Relaxed structures from a DFT study of Sn at the coincidence interface of Cu(111) with Ta-terminated WC-type TaN(0001)

They can include metastable forms and reference structures, such as a clean host or a free molecule. Learned potentials proposed many of the starting structures, and made any amorphous part.

A periodic cell (Cu83N27SnTa36), relaxed in r2SCAN with the first 30 atoms held:
147
Lattice="7.5849 4.3791 0 -7.5849 4.3791 0 0 0 25.7241" pbc="T T T"
N 2.486 1.462 21.23
N -0.05 2.927 21.23
N 5.007 2.927 21.23
N -2.579 4.377 21.23
N 2.478 4.377 21.23
N 7.535 4.377 21.23
N -0.042 5.841 21.23
N 5.015 5.841 21.23
N 2.478 7.306 21.23
Ta -0.865 1.463 22.699
Ta -3.431 2.9 22.699
Ta 1.626 2.899 22.699
Ta -5.96 4.403 22.699
Ta -0.904 4.404 22.699
Ta 4.153 4.404 22.699
Ta -3.393 5.842 22.699
Ta 1.664 5.842 22.699
Ta -0.902 7.279 22.699
Cu -1.906 1.466 25.014
Cu 0.795 1.462 24.975
Cu -5.442 3.501 25.014
Cu -0.385 3.5 25.014
Cu 4.672 3.501 25.014
Cu -2.908 3.8 25.014
Cu 2.149 3.8 25.014
Cu -4.434 5.844 25.014
Cu -1.733 5.841 24.975
Cu 0.622 5.845 25.014
Cu 3.324 5.841 24.975
Cu -0.38 8.179 25.014
Cu -1.722 2.936 1.347
Cu 3.334 2.935 1.346
Cu -0.473 0.784 1.355
Cu -4.21 2.928 1.355
Cu 0.847 2.929 1.353
Cu -5.542 5.09 1.358
Cu -0.486 5.092 1.358
Cu 4.575 5.092 1.357
Cu -3.003 5.161 1.357
Cu 2.055 5.164 1.352
Cu -1.682 7.308 1.355
Cu 0.804 7.312 1.35
Cu -2.97 2.21 3.409
Cu -0.443 2.224 3.407
Cu 2.085 2.208 3.405
Cu -6.781 4.399 3.417
Cu -4.245 4.403 3.411
Cu -1.725 4.404 3.416
Cu 0.815 4.409 3.401
Cu 3.336 4.404 3.405
Cu 5.874 4.406 3.409
Cu -2.975 6.602 3.409
Cu -0.449 6.587 3.416
Cu 2.083 6.601 3.41
Cu 2.088 3.686 5.449
Cu -1.693 1.501 5.462
Cu 0.829 1.494 5.457
Cu -5.502 3.68 5.474
Cu -2.974 3.683 5.472
Cu -0.44 3.693 5.457
Cu 4.617 3.69 5.458
Cu -4.233 5.873 5.463
Cu -1.714 5.876 5.471
Cu 0.825 5.878 5.464
Cu 3.357 5.875 5.456
Cu -0.445 8.059 5.479
Cu -0.412 0.77 7.52
Cu -4.232 2.957 7.529
Cu -1.686 2.979 7.519
Cu 0.83 2.97 7.499
Cu 3.365 2.965 7.505
Cu -5.485 5.146 7.519
Cu -2.966 5.148 7.535
Cu -0.443 5.175 7.512
Cu 2.105 5.154 7.504
Cu 4.653 5.173 7.504
Cu -1.714 7.35 7.535
Cu 0.827 7.338 7.551
Cu 2.085 2.24 9.525
Cu 0.796 4.463 9.523
Cu 3.467 4.46 9.511
Cu -0.427 2.212 9.565
Cu -2.954 2.289 9.569
Cu -6.701 4.433 9.615
Cu -4.218 4.413 9.597
Cu -1.665 4.446 9.594
Cu 5.931 4.443 9.585
Cu -2.971 6.586 9.606
Cu 2.089 6.584 9.603
Cu -0.474 6.668 9.607
Cu -1.78 1.535 11.633
Cu 0.838 1.533 11.741
Cu -5.398 3.564 11.684
Cu -0.407 3.583 11.651
Cu 4.864 3.582 11.695
Cu -2.883 3.815 11.699
Sn 2.221 3.88 11.65
Cu -4.366 5.813 11.659
Cu -1.732 5.85 11.738
Cu 0.599 5.985 11.698
Cu 3.48 5.993 11.73
Cu -0.304 8.263 11.725
Ta -0.875 1.455 14.012
Ta -3.432 2.909 14.028
Ta -5.962 4.395 14.022
Ta -0.91 4.399 14.025
Ta 4.151 4.4 14.028
Ta -3.392 5.834 14.025
Ta 1.665 5.843 14.023
Ta -0.904 7.28 14.013
Ta 1.604 2.868 14.087
N 2.486 1.449 15.505
N -0.065 2.92 15.504
N 5.003 2.923 15.489
N -2.579 4.378 15.492
N 2.474 4.372 15.5
N 7.53 4.372 15.485
N -0.045 5.838 15.486
N 5.009 5.837 15.489
N 2.474 7.303 15.491
Ta -0.895 1.457 16.916
Ta -3.422 2.918 16.917
Ta 1.635 2.918 16.93
Ta -5.95 4.376 16.918
Ta -0.893 4.379 16.918
Ta 4.163 4.377 16.917
Ta -3.421 5.838 16.918
Ta 1.635 5.837 16.916
Ta -0.893 7.298 16.912
N 2.48 1.458 18.366
N -0.052 2.919 18.365
N 5.007 2.92 18.362
N -2.578 4.379 18.363
N 2.479 4.38 18.365
N 7.534 4.378 18.361
N -0.049 5.839 18.362
N 5.007 5.838 18.362
N 2.478 7.298 18.362
Ta -0.892 1.46 19.808
Ta -3.419 2.921 19.808
Ta 1.637 2.921 19.811
Ta -5.948 4.379 19.809
Ta -0.891 4.38 19.809
Ta 4.166 4.38 19.809
Ta -3.42 5.84 19.809
Ta 1.636 5.84 19.809
Ta -0.891 7.3 19.808

A periodic cell (Cu83N27SnTa36), relaxed in r2SCAN with the first 30 atoms held:
147
Lattice="7.5849 4.3791 0 -7.5849 4.3791 0 0 0 25.7241" pbc="T T T"
N 2.486 1.462 21.23
N -0.05 2.927 21.23
N 5.007 2.927 21.23
N -2.579 4.377 21.23
N 2.478 4.377 21.23
N 7.535 4.377 21.23
N -0.042 5.841 21.23
N 5.015 5.841 21.23
N 2.478 7.306 21.23
Ta -0.865 1.463 22.699
Ta -3.431 2.9 22.699
Ta 1.626 2.899 22.699
Ta -5.96 4.403 22.699
Ta -0.904 4.404 22.699
Ta 4.153 4.404 22.699
Ta -3.393 5.842 22.699
Ta 1.664 5.842 22.699
Ta -0.902 7.279 22.699
Cu -1.906 1.466 25.014
Cu 0.795 1.462 24.975
Cu -5.442 3.501 25.014
Cu -0.385 3.5 25.014
Cu 4.672 3.501 25.014
Cu -2.908 3.8 25.014
Cu 2.149 3.8 25.014
Cu -4.434 5.844 25.014
Cu -1.733 5.841 24.975
Cu 0.622 5.845 25.014
Cu 3.324 5.841 24.975
Cu -0.38 8.179 25.014
Cu -1.733 2.919 1.347
Cu 3.328 2.922 1.346
Cu 0.799 7.297 1.347
Cu -0.481 0.769 1.352
Cu -4.218 2.913 1.355
Cu 0.839 2.913 1.352
Cu -5.548 5.076 1.353
Cu -3.01 5.149 1.355
Cu -0.493 5.076 1.356
Cu 2.047 5.147 1.356
Cu 4.565 5.077 1.356
Cu -1.688 7.292 1.355
Cu -2.99 2.182 3.414
Cu -0.462 2.196 3.402
Cu 2.072 2.182 3.402
Cu -6.793 4.373 3.402
Cu -4.258 4.379 3.404
Cu -1.741 4.375 3.411
Cu 0.799 4.376 3.404
Cu 3.323 4.377 3.414
Cu 5.858 4.378 3.404
Cu -2.986 6.578 3.41
Cu -0.457 6.556 3.411
Cu 2.069 6.57 3.413
Cu 0.804 1.455 5.442
Cu -1.723 1.46 5.457
Cu -5.52 3.645 5.457
Cu -3.001 3.647 5.468
Cu -0.466 3.646 5.457
Cu 2.068 3.643 5.458
Cu 4.603 3.654 5.468
Cu -4.249 5.841 5.456
Cu -1.724 5.834 5.464
Cu 0.808 5.826 5.466
Cu 3.333 5.834 5.478
Cu -0.459 8.02 5.457
Cu -0.454 0.718 7.495
Cu -4.269 2.915 7.536
Cu -1.743 2.925 7.511
Cu 0.8 2.915 7.496
Cu 3.354 2.929 7.51
Cu -5.508 5.11 7.495
Cu -2.988 5.108 7.522
Cu -0.457 5.1 7.522
Cu 2.081 5.088 7.536
Cu 4.611 5.12 7.536
Cu -1.717 7.295 7.522
Cu 0.81 7.271 7.51
Cu -0.511 2.179 9.508
Cu 2.098 2.234 9.506
Cu -6.742 4.328 9.507
Cu -3.021 2.222 9.605
Cu -4.247 4.372 9.587
Cu -1.701 4.389 9.581
Cu 0.812 4.37 9.587
Cu 3.391 4.386 9.607
Cu 5.868 4.373 9.589
Cu -2.975 6.541 9.582
Cu 2.059 6.513 9.608
Cu -0.477 6.568 9.579
Cu -0.459 3.584 11.649
Cu -4.292 5.863 11.636
Cu -0.391 8.039 11.642
Cu -1.923 1.445 11.7
Sn 0.809 1.454 11.656
Cu -5.403 3.47 11.711
Cu 4.711 3.512 11.69
Cu -2.918 3.792 11.681
Cu 2.18 3.814 11.705
Cu -1.716 5.831 11.737
Cu 0.651 5.801 11.675
Cu 3.336 5.832 11.727
Ta -0.879 1.463 14.046
Ta -3.43 2.902 14.014
Ta 1.631 2.913 14.048
Ta -5.953 4.389 14.049
Ta -0.906 4.41 14.03
Ta 4.152 4.401 14.015
Ta -3.387 5.839 14.027
Ta 1.66 5.843 14.012
Ta -0.911 7.275 14.028
N 2.489 1.463 15.5
N -0.054 2.931 15.5
N 5.004 2.927 15.493
N -2.579 4.377 15.493
N 2.478 4.38 15.491
N 7.532 4.374 15.5
N -0.043 5.843 15.492
N 5.011 5.842 15.49
N 2.478 7.304 15.491
Ta -0.892 1.462 16.921
Ta -3.419 2.922 16.915
Ta 1.637 2.922 16.922
Ta -5.947 4.382 16.922
Ta -0.891 4.382 16.919
Ta 4.166 4.381 16.915
Ta -3.42 5.841 16.919
Ta 1.637 5.842 16.915
Ta -0.891 7.302 16.919
N 2.481 1.462 18.365
N -0.048 2.923 18.365
N 5.008 2.923 18.363
N -2.577 4.381 18.363
N 2.48 4.382 18.362
N 7.536 4.381 18.365
N -0.047 5.842 18.363
N 5.008 5.841 18.362
N 2.481 7.301 18.362
Ta -0.891 1.462 19.81
Ta -3.418 2.922 19.808
Ta 1.638 2.922 19.81
Ta -5.947 4.381 19.81
Ta -0.89 4.381 19.809
Ta 4.167 4.381 19.808
Ta -3.419 5.841 19.809
Ta 1.638 5.841 19.808
Ta -0.89 7.301 19.809

A periodic cell (Cu83N27SnTa36), relaxed in r2SCAN with the first 30 atoms held:
147
Lattice="7.5849 4.3791 0 -7.5849 4.3791 0 0 0 25.7241" pbc="T T T"
N 2.486 1.462 21.23
N -0.05 2.927 21.23
N 5.007 2.927 21.23
N -2.579 4.377 21.23
N 2.478 4.377 21.23
N 7.535 4.377 21.23
N -0.042 5.841 21.23
N 5.015 5.841 21.23
N 2.478 7.306 21.23
Ta -0.865 1.463 22.699
Ta -3.431 2.9 22.699
Ta 1.626 2.899 22.699
Ta -5.96 4.403 22.699
Ta -0.904 4.404 22.699
Ta 4.153 4.404 22.699
Ta -3.393 5.842 22.699
Ta 1.664 5.842 22.699
Ta -0.902 7.279 22.699
Cu -1.906 1.466 25.014
Cu 0.795 1.462 24.975
Cu -5.442 3.501 25.014
Cu -0.385 3.5 25.014
Cu 4.672 3.501 25.014
Cu -2.908 3.8 25.014
Cu 2.149 3.8 25.014
Cu -4.434 5.844 25.014
Cu -1.733 5.841 24.975
Cu 0.622 5.845 25.014
Cu 3.324 5.841 24.975
Cu -0.38 8.179 25.014
Cu -1.749 2.927 1.349
Cu 3.311 2.927 1.345
Cu -0.498 0.775 1.353
Cu -4.235 2.918 1.359
Cu 0.822 2.921 1.353
Cu -5.566 5.083 1.352
Cu -0.511 5.084 1.357
Cu 4.55 5.084 1.358
Cu -3.028 5.154 1.354
Cu 2.03 5.154 1.354
Cu -1.705 7.3 1.359
Cu 0.782 7.303 1.35
Cu -3.017 2.194 3.418
Cu -0.49 2.21 3.405
Cu 2.04 2.195 3.401
Cu -6.822 4.385 3.408
Cu -4.291 4.39 3.404
Cu -1.774 4.391 3.413
Cu 0.767 4.391 3.404
Cu 3.291 4.388 3.41
Cu 5.832 4.395 3.411
Cu -3.017 6.589 3.407
Cu -0.488 6.572 3.418
Cu 2.039 6.58 3.416
Cu 0.759 1.474 5.449
Cu -1.761 1.48 5.471
Cu -5.564 3.652 5.462
Cu -3.047 3.663 5.471
Cu -0.52 3.673 5.456
Cu 2.02 3.663 5.454
Cu 4.564 3.674 5.46
Cu 0.76 5.846 5.474
Cu 3.291 5.847 5.477
Cu -4.295 5.855 5.454
Cu -1.775 5.858 5.47
Cu -0.499 8.04 5.472
Cu -0.512 0.737 7.525
Cu -4.32 2.929 7.541
Cu -1.797 2.945 7.529
Cu 0.7 2.961 7.476
Cu 3.316 2.96 7.482
Cu -5.57 5.099 7.482
Cu -3.044 5.117 7.528
Cu -0.527 5.141 7.529
Cu 2.018 5.119 7.534
Cu 4.558 5.144 7.536
Cu -1.775 7.323 7.533
Cu 0.748 7.299 7.537
Cu -3.076 2.246 9.615
Cu -0.624 2.161 9.602
Sn 1.971 2.266 9.648
Cu -6.845 4.341 9.602
Cu -4.296 4.355 9.631
Cu -1.757 4.402 9.607
Cu 5.786 4.392 9.613
Cu 0.692 4.489 9.627
Cu 3.341 4.476 9.626
Cu -3.002 6.541 9.605
Cu -0.552 6.619 9.617
Cu 1.991 6.558 9.615
Cu -1.952 1.455 11.718
Cu -5.54 3.506 11.697
Cu -0.449 3.508 11.687
Cu 4.588 3.496 11.694
Cu -2.974 3.802 11.697
Cu -1.807 5.84 11.747
Cu 0.542 5.873 11.738
Cu 3.294 5.905 11.745
Cu -0.501 8.169 11.68
Cu 0.686 1.429 11.81
Cu 2.081 3.912 11.78
Cu -4.507 5.807 11.819
Ta -0.869 1.46 14.031
Ta -3.422 2.899 14.025
Ta 1.633 2.887 14.038
Ta -5.949 4.401 14.031
Ta -0.889 4.404 14.02
Ta 4.159 4.405 14.018
Ta -3.374 5.838 14.046
Ta 1.668 5.838 14.026
Ta -0.893 7.276 14.022
N 2.496 1.458 15.499
N -0.045 2.924 15.495
N 5.014 2.928 15.496
N -2.568 4.374 15.497
N 2.484 4.374 15.492
N 7.54 4.376 15.494
N -0.035 5.84 15.492
N 5.017 5.841 15.494
N 2.484 7.303 15.494
Ta -0.886 1.461 16.918
Ta -3.413 2.921 16.917
Ta 1.644 2.92 16.919
Ta -5.941 4.379 16.918
Ta -0.884 4.379 16.916
Ta 4.171 4.38 16.916
Ta -3.412 5.84 16.922
Ta 1.643 5.839 16.917
Ta -0.884 7.3 16.916
N 2.485 1.461 18.364
N -0.044 2.921 18.363
N 5.013 2.922 18.363
N -2.572 4.379 18.364
N 2.485 4.38 18.363
N 7.541 4.38 18.363
N -0.043 5.84 18.362
N 5.013 5.84 18.363
N 2.484 7.3 18.363
Ta -0.889 1.461 19.809
Ta -3.416 2.921 19.809
Ta 1.64 2.921 19.809
Ta -5.944 4.38 19.809
Ta -0.888 4.38 19.809
Ta 4.169 4.38 19.809
Ta -3.417 5.84 19.809
Ta 1.639 5.84 19.808
Ta -0.888 7.301 19.809

A periodic cell (Cu83N27SnTa36), relaxed in r2SCAN with the first 30 atoms held:
147
Lattice="7.5849 4.3791 0 -7.5849 4.3791 0 0 0 25.7241" pbc="T T T"
N 2.486 1.462 21.23
N -0.05 2.927 21.23
N 5.007 2.927 21.23
N -2.579 4.377 21.23
N 2.478 4.377 21.23
N 7.535 4.377 21.23
N -0.042 5.841 21.23
N 5.015 5.841 21.23
N 2.478 7.306 21.23
Ta -0.865 1.463 22.699
Ta -3.431 2.9 22.699
Ta 1.626 2.899 22.699
Ta -5.96 4.403 22.699
Ta -0.904 4.404 22.699
Ta 4.153 4.404 22.699
Ta -3.393 5.842 22.699
Ta 1.664 5.842 22.699
Ta -0.902 7.279 22.699
Cu -1.906 1.466 25.014
Cu 0.795 1.462 24.975
Cu -5.442 3.501 25.014
Cu -0.385 3.5 25.014
Cu 4.672 3.501 25.014
Cu -2.908 3.8 25.014
Cu 2.149 3.8 25.014
Cu -4.434 5.844 25.014
Cu -1.733 5.841 24.975
Cu 0.622 5.845 25.014
Cu 3.324 5.841 24.975
Cu -0.38 8.179 25.014
Cu -1.733 2.922 1.347
Cu 3.324 2.92 1.347
Cu 0.798 7.3 1.347
Cu -0.485 0.772 1.357
Cu -4.219 2.914 1.352
Cu 0.835 2.916 1.358
Cu -5.552 5.079 1.353
Cu -0.492 5.08 1.359
Cu 2.045 5.147 1.358
Cu 4.562 5.077 1.357
Cu -3.01 5.15 1.352
Cu -1.689 7.294 1.357
Cu -2.991 2.183 3.408
Cu -0.468 2.202 3.414
Cu 2.065 2.184 3.409
Cu -6.796 4.381 3.408
Cu -4.259 4.382 3.396
Cu -1.738 4.38 3.409
Cu 0.797 4.382 3.415
Cu 3.317 4.371 3.414
Cu 5.854 4.382 3.411
Cu -2.988 6.578 3.407
Cu -0.455 6.567 3.414
Cu 2.068 6.576 3.408
Cu -1.734 1.463 5.472
Cu 0.787 1.468 5.457
Cu -2.995 3.648 5.452
Cu 2.058 3.642 5.476
Cu 4.594 3.645 5.473
Cu -5.523 3.652 5.452
Cu -0.47 3.658 5.475
Cu -4.254 5.842 5.452
Cu -1.715 5.846 5.457
Cu 0.809 5.842 5.474
Cu 3.328 5.824 5.457
Cu -0.463 8.034 5.472
Cu -0.472 0.732 7.529
Cu -4.262 2.88 7.477
Cu -1.726 2.923 7.534
Cu 0.783 2.926 7.537
Cu 3.326 2.92 7.534
Cu -5.551 5.136 7.477
Cu -2.953 5.124 7.477
Cu -0.449 5.122 7.537
Cu 2.069 5.092 7.537
Cu 4.596 5.101 7.529
Cu -1.722 7.306 7.53
Cu 0.803 7.296 7.533
Cu -2.976 2.149 9.602
Cu -0.478 2.156 9.608
Cu 2.007 2.277 9.633
Cu -6.826 4.386 9.601
Cu -1.621 4.386 9.631
Cu 0.802 4.38 9.614
Cu 3.368 4.381 9.607
Cu 5.858 4.379 9.615
Cu 2.022 6.475 9.633
Cu -2.961 6.603 9.604
Cu -0.482 6.6 9.607
Sn -4.254 4.38 9.655
Cu -1.863 1.447 11.693
Cu -0.34 3.49 11.707
Cu 4.669 3.535 11.698
Cu 2.142 3.832 11.704
Cu 0.602 5.809 11.703
Cu -0.402 8.145 11.693
Cu 0.769 1.424 11.751
Cu -5.472 3.429 11.792
Cu -2.825 3.797 11.79
Cu 3.372 5.83 11.751
Cu -4.473 5.903 11.791
Cu -1.743 5.878 11.75
Ta -0.869 1.463 14.025
Ta -3.438 2.892 14.044
Ta 1.628 2.9 14.017
Ta -5.964 4.413 14.044
Ta -0.904 4.4 14.017
Ta 4.154 4.4 14.027
Ta -3.382 5.84 14.044
Ta 1.662 5.843 14.016
Ta -0.901 7.281 14.025
N 2.489 1.465 15.498
N -0.051 2.928 15.489
N 5.008 2.927 15.498
N -2.578 4.374 15.498
N 2.477 4.377 15.49
N 7.533 4.379 15.498
N -0.042 5.841 15.489
N 5.013 5.839 15.498
N 2.474 7.307 15.498
Ta -0.891 1.463 16.917
Ta -3.419 2.922 16.921
Ta 1.638 2.923 16.915
Ta -5.947 4.382 16.921
Ta -0.889 4.381 16.915
Ta 4.166 4.381 16.918
Ta -3.418 5.841 16.921
Ta 1.637 5.841 16.915
Ta -0.889 7.301 16.917
N 2.481 1.463 18.364
N -0.047 2.923 18.362
N 5.009 2.923 18.364
N -2.575 4.381 18.364
N 2.48 4.381 18.362
N 7.536 4.381 18.364
N -0.047 5.841 18.362
N 5.01 5.841 18.364
N 2.48 7.301 18.364
Ta -0.89 1.462 19.809
Ta -3.418 2.922 19.81
Ta 1.638 2.922 19.808
Ta -5.947 4.381 19.81
Ta -0.89 4.381 19.808
Ta 4.167 4.381 19.809
Ta -3.419 5.841 19.81
Ta 1.638 5.841 19.808
Ta -0.89 7.301 19.809

A periodic cell (Cu84N27SnTa36), relaxed in r2SCAN with the first 30 atoms held:
148
Lattice="7.5849 4.3791 0 -7.5849 4.3791 0 0 0 25.7241" pbc="T T T"
N 2.486 1.462 21.23
N -0.05 2.927 21.23
N 5.007 2.927 21.23
N -2.579 4.377 21.23
N 2.478 4.377 21.23
N 7.535 4.377 21.23
N -0.042 5.841 21.23
N 5.015 5.841 21.23
N 2.478 7.306 21.23
Ta -0.865 1.463 22.699
Ta -3.431 2.9 22.699
Ta 1.626 2.899 22.699
Ta -5.96 4.403 22.699
Ta -0.904 4.404 22.699
Ta 4.153 4.404 22.699
Ta -3.393 5.842 22.699
Ta 1.664 5.842 22.699
Ta -0.902 7.279 22.699
Cu -1.906 1.466 25.014
Cu 0.795 1.462 24.975
Cu -5.442 3.501 25.014
Cu -0.385 3.5 25.014
Cu 4.672 3.501 25.014
Cu -2.908 3.8 25.014
Cu 2.149 3.8 25.014
Cu -4.434 5.844 25.014
Cu -1.733 5.841 24.975
Cu 0.622 5.845 25.014
Cu 3.324 5.841 24.975
Cu -0.38 8.179 25.014
Cu -0.48 0.774 1.341
Cu -4.212 2.914 1.34
Cu -1.728 2.922 1.339
Cu 0.843 2.914 1.34
Cu 3.329 2.922 1.333
Cu -5.544 5.076 1.34
Cu -0.492 5.078 1.341
Cu 4.564 5.079 1.341
Cu -3.006 5.153 1.34
Cu 2.045 5.15 1.339
Cu -1.685 7.298 1.338
Cu 0.8 7.302 1.33
Cu -2.983 2.184 3.39
Cu -0.455 2.2 3.39
Cu 2.076 2.181 3.379
Cu -6.786 4.38 3.377
Cu -4.245 4.378 3.376
Cu -1.734 4.379 3.391
Cu 0.796 4.378 3.377
Cu 3.318 4.379 3.38
Cu 5.86 4.391 3.377
Cu -2.982 6.583 3.379
Cu -0.456 6.567 3.376
Cu 2.071 6.575 3.376
Cu -1.717 1.473 5.442
Cu 0.814 1.459 5.42
Cu -5.504 3.646 5.41
Cu -2.978 3.645 5.442
Cu -0.465 3.649 5.443
Cu 2.06 3.645 5.413
Cu 4.6 3.666 5.412
Cu -4.236 5.836 5.412
Cu -1.718 5.847 5.42
Cu 0.799 5.839 5.41
Cu 3.331 5.838 5.421
Cu -0.455 8.042 5.41
Cu 3.34 2.925 7.423
Cu -5.49 5.099 7.439
Cu 2.055 5.104 7.442
Cu -1.712 7.328 7.439
Cu 0.813 7.303 7.433
Cu -0.453 0.748 7.476
Cu -4.231 2.917 7.475
Cu 0.794 2.908 7.472
Cu -2.957 5.107 7.468
Cu -0.463 5.105 7.475
Cu 4.599 5.137 7.473
Cu -1.717 2.924 7.552
Cu 2.086 2.163 9.44
Cu 3.314 4.391 9.446
Cu -2.954 6.596 9.437
Cu 0.811 4.346 9.51
Cu -6.764 4.395 9.457
Cu -4.207 4.397 9.502
Cu 5.841 4.409 9.508
Cu -0.465 6.571 9.453
Cu 2.091 6.56 9.459
Cu -0.457 2.142 9.621
Cu -3.016 2.229 9.625
Cu -1.664 4.402 9.62
Cu 2.056 3.42 11.494
Cu 4.431 3.781 11.496
Cu -4.03 5.925 11.48
Sn 0.806 7.293 11.626
Cu 1.304 1.12 11.671
Cu 2.8 5.585 11.677
Cu -1.663 6.417 11.665
Cu -4.466 3.594 11.806
Cu 6.661 4.59 11.811
Cu 0.242 4.948 11.816
Cu -2.562 1.802 11.936
Cu -0.335 2.741 11.934
Cu -2.264 4.193 11.928
Ta 1.62 2.917 13.996
Ta 4.17 4.399 13.997
Ta -3.404 5.827 13.991
Ta -0.899 7.29 14.049
Ta -0.901 1.468 14.097
Ta -3.407 2.926 14.094
Ta -5.952 4.392 14.051
Ta -0.89 4.368 14.095
Ta 1.652 5.838 14.054
N 2.481 1.463 15.485
N -0.043 2.922 15.521
N 5.007 2.92 15.486
N -2.578 4.386 15.519
N 2.482 4.38 15.488
N 7.536 4.377 15.515
N -0.044 5.842 15.515
N 5.006 5.837 15.521
N 2.478 7.304 15.516
Ta -0.889 1.46 16.943
Ta -3.42 2.921 16.942
Ta 1.642 2.921 16.917
Ta -5.946 4.382 16.929
Ta -0.889 4.383 16.943
Ta 4.164 4.378 16.917
Ta -3.42 5.844 16.916
Ta 1.638 5.84 16.93
Ta -0.891 7.3 16.928
N 2.482 1.464 18.365
N -0.044 2.922 18.375
N 5.007 2.921 18.365
N -2.578 4.384 18.374
N 2.482 4.379 18.366
N 7.538 4.379 18.374
N -0.046 5.843 18.374
N 5.008 5.837 18.375
N 2.479 7.301 18.374
Ta -0.89 1.461 19.817
Ta -3.418 2.922 19.817
Ta 1.639 2.922 19.811
Ta -5.946 4.381 19.814
Ta -0.89 4.381 19.817
Ta 4.166 4.38 19.812
Ta -3.419 5.842 19.811
Ta 1.638 5.84 19.814
Ta -0.89 7.301 19.814

A periodic cell (Cu84N27SnTa36), relaxed in r2SCAN with the first 30 atoms held:
148
Lattice="7.5849 4.3791 0 -7.5849 4.3791 0 0 0 25.7241" pbc="T T T"
N 2.486 1.462 21.23
N -0.05 2.927 21.23
N 5.007 2.927 21.23
N -2.579 4.377 21.23
N 2.478 4.377 21.23
N 7.535 4.377 21.23
N -0.042 5.841 21.23
N 5.015 5.841 21.23
N 2.478 7.306 21.23
Ta -0.865 1.463 22.699
Ta -3.431 2.9 22.699
Ta 1.626 2.899 22.699
Ta -5.96 4.403 22.699
Ta -0.904 4.404 22.699
Ta 4.153 4.404 22.699
Ta -3.393 5.842 22.699
Ta 1.664 5.842 22.699
Ta -0.902 7.279 22.699
Cu -1.906 1.466 25.014
Cu 0.795 1.462 24.975
Cu -5.442 3.501 25.014
Cu -0.385 3.5 25.014
Cu 4.672 3.501 25.014
Cu -2.908 3.8 25.014
Cu 2.149 3.8 25.014
Cu -4.434 5.844 25.014
Cu -1.733 5.841 24.975
Cu 0.622 5.845 25.014
Cu 3.324 5.841 24.975
Cu -0.38 8.179 25.014
Cu -0.494 0.777 1.341
Cu -4.226 2.917 1.339
Cu -1.742 2.926 1.331
Cu 0.829 2.924 1.341
Cu 3.314 2.925 1.332
Cu -5.563 5.082 1.34
Cu -0.503 5.083 1.342
Cu 4.555 5.079 1.343
Cu -3.023 5.156 1.337
Cu 2.036 5.155 1.343
Cu -1.697 7.298 1.344
Cu 0.788 7.306 1.337
Cu -3.006 2.189 3.378
Cu -0.483 2.212 3.379
Cu 2.043 2.195 3.379
Cu -6.819 4.388 3.388
Cu -4.284 4.389 3.371
Cu -1.76 4.39 3.376
Cu 0.781 4.396 3.385
Cu 3.303 4.381 3.384
Cu 5.839 4.384 3.388
Cu -3.01 6.584 3.379
Cu -0.473 6.572 3.392
Cu 2.052 6.587 3.386
Cu -1.752 1.468 5.419
Cu 0.762 1.48 5.418
Cu 4.572 3.646 5.435
Cu -5.558 3.667 5.427
Cu -3.028 3.663 5.401
Cu -0.492 3.675 5.416
Cu 2.039 3.665 5.429
Cu 3.311 5.837 5.414
Cu -4.296 5.856 5.408
Cu -1.749 5.855 5.415
Cu 0.792 5.862 5.443
Cu -0.486 8.034 5.453
Cu -4.304 2.901 7.421
Cu -1.77 2.943 7.427
Cu -3.034 5.15 7.413
Cu -0.494 0.745 7.477
Cu 3.292 2.934 7.486
Cu 0.767 2.955 7.456
Cu -5.578 5.145 7.458
Cu 2.051 5.125 7.494
Cu 4.569 5.096 7.46
Cu -0.485 5.156 7.457
Cu -1.752 7.305 7.509
Cu 0.776 7.317 7.543
Cu -4.27 4.324 9.348
Cu -3.033 2.162 9.434
Cu -1.797 4.447 9.407
Cu -0.491 2.245 9.455
Cu 2.013 2.273 9.539
Cu 0.738 4.437 9.492
Cu 5.847 4.423 9.536
Cu -6.796 4.425 9.565
Cu 3.299 4.389 9.566
Cu 2.014 6.533 9.611
Cu -3.052 6.615 9.559
Cu -0.547 6.635 9.632
Cu -0.681 3.896 11.435
Cu -1.558 1.585 11.517
Cu -2.991 3.445 11.458
Sn -4.844 5.122 11.647
Cu 0.741 2.183 11.73
Cu 3.794 5.496 11.703
Cu -2.264 5.677 11.713
Cu 3.348 3.072 11.751
Cu 5.554 3.628 11.802
Cu 1.618 4.544 11.771
Cu -0.006 6.2 11.918
Cu 2.175 7.131 11.94
Cu 0.191 8.618 11.925
Ta -0.874 1.448 14.009
Ta -3.431 2.909 14
Ta 1.658 2.915 14.045
Ta -0.883 4.394 13.983
Ta 4.168 4.381 14.044
Ta -5.955 4.366 14.115
Ta 1.636 5.83 14.08
Ta -3.404 5.861 14.063
Ta -0.888 7.304 14.076
N 2.487 1.464 15.522
N -0.041 2.92 15.483
N 5.011 2.925 15.517
N -2.57 4.379 15.486
N 2.486 4.374 15.514
N 7.532 4.38 15.521
N -0.047 5.834 15.508
N 5.011 5.845 15.486
N 2.488 7.293 15.518
Ta -0.89 1.465 16.919
Ta -3.413 2.921 16.918
Ta 1.639 2.92 16.928
Ta -5.944 4.38 16.945
Ta -0.889 4.377 16.913
Ta 4.17 4.382 16.928
Ta -3.415 5.837 16.932
Ta 1.641 5.838 16.938
Ta -0.889 7.298 16.939
N 2.483 1.462 18.375
N -0.048 2.922 18.365
N 5.01 2.921 18.374
N -2.572 4.378 18.366
N 2.483 4.379 18.373
N 7.537 4.383 18.374
N -0.047 5.836 18.371
N 5.012 5.842 18.366
N 2.486 7.299 18.374
Ta -0.89 1.462 19.812
Ta -3.416 2.921 19.811
Ta 1.639 2.922 19.814
Ta -5.946 4.38 19.817
Ta -0.889 4.38 19.811
Ta 4.168 4.381 19.814
Ta -3.417 5.84 19.814
Ta 1.639 5.84 19.816
Ta -0.889 7.3 19.816
